Relaxed crystal structures

GeSi2 (P42/ncm), relaxed in r2SCAN:
{"group": "P4_2/ncm", "origin": 2, "cell": {"a": 5.269, "c": 9.303}, "sites": [["Ge", "4b", 0.75, 0.25, 0.75], ["Si", "8i", 0.0885, 0.0885, 0.1053]]}

AlSiAs (P3m1), relaxed in r2SCAN:
{"group": "P3m1", "cell": {"a": 3.956, "c": 9.773}, "sites": [["Al", "1a", 0, 0, 0], ["Si", "1a", 0, 0, 0.2532], ["Si", "1b", "1/3", "2/3", 0.3288], ["As", "1b", "1/3", "2/3", 0.5737], ["Al", "1c", "2/3", "1/3", 0.6614], ["As", "1c", "2/3", "1/3", 0.9105]]}

AlSiAs (Pmn21), relaxed in r2SCAN:
{"group": "Pmn2_1", "cell": {"a": 3.954, "b": 23.865, "c": 5.595}, "sites": [["Si", "2a", 0, 0.0389, -0.0093], ["Si", "2a", 0, 0.1189, 0.74], ["Al", "2a", 0, 0.2006, 0.0064], ["As", "2a", 0, 0.2881, 0.7752], ["Al", "2a", 0, 0.373, 0.0202], ["As", "2a", 0, 0.4579, 0.774], ["Al", "2a", 0, 0.5428, 0.0202], ["As", "2a", 0, 0.6278, 0.774], ["Al", "2a", 0, 0.7128, 0.0212], ["As", "2a", 0, 0.7976, 0.7687], ["Si", "2a", 0, 0.8821, 0], ["Si", "2a", 0, 0.9595, 0.7347]]}

AlSi4As (Pmn21), relaxed in r2SCAN:
{"group": "Pmn2_1", "cell": {"a": 3.9, "b": 23.518, "c": 5.519}, "sites": [["Si", "2a", 0, 0.0403, -0.0002], ["Si", "2a", 0, 0.1216, 0.7475], ["Si", "2a", 0, 0.2027, -0.001], ["Si", "2a", 0, 0.2844, 0.7512], ["Al", "2a", 0, 0.3679, 0.0151], ["As", "2a", 0, 0.4575, 0.7883], ["Al", "2a", 0, 0.5444, 0.0304], ["As", "2a", 0, 0.6311, 0.7807], ["Si", "2a", 0, 0.7173, 0.009], ["Si", "2a", 0, 0.7964, 0.7451], ["Si", "2a", 0, 0.8776, 0], ["Si", "2a", 0, 0.959, 0.7475]]}
